Relaxed surfaces of Ir6Pd2B8Br3 (P-1)

Miller indices refer to the conventional cell with roughly a = 7.7 Å, b = 7.8 Å, c = 12.0 Å, alpha = 99.2°, beta = 90.0°, gamma = 90.0°. A slab's termination, or an adsorbate's site, needn't be the most stable one. Unless it was free, the lattice is the bulk crystal's, which may come from another functional.

A (001) slab (16 B, 6 Br, 12 Ir and 4 Pd atoms), relaxed in r2SCAN:
38
Lattice="7.6799 0 0 -0.0001 7.843 0 0 0 23.3673" pbc="T T F"
Br 0.981 3.981 7.161
Br 4.776 3.998 7.166
Br 4.751 0.077 7.32
B 0.976 3.998 9.112
B 4.781 3.999 9.122
B 4.781 0.078 9.258
B 0.964 0.077 9.714
Ir 6.717 3.999 10.019
Ir 4.79 2.018 10.143
Ir 2.876 4 10.074
Ir 4.789 5.981 10.143
Ir 0.962 2.035 10.193
Ir 0.961 5.964 10.193
Pd 6.683 0.078 10.327
Pd 2.911 0.078 10.37
B 2.899 2.224 11.119
B 6.692 2.227 11.055
B 2.898 5.774 11.12
B 6.691 5.771 11.054
B 4.845 1.853 12.248
B 4.845 6.146 12.248
B 1.052 1.85 12.312
B 1.052 6.149 12.313
Pd 1.06 4 13.041
Pd 4.833 4 12.997
Ir 6.782 2.043 13.175
Ir 2.954 2.06 13.224
Ir 2.954 5.939 13.225
Ir 6.782 5.957 13.175
Ir 1.026 0.078 13.348
Ir 4.868 0.078 13.293
B 6.779 4 13.654
B 2.963 4 14.109
B 2.962 0.078 14.246
B 6.767 0.079 14.255
Br 2.992 4 16.047
Br 2.967 0.08 16.201
Br 6.762 0.096 16.207
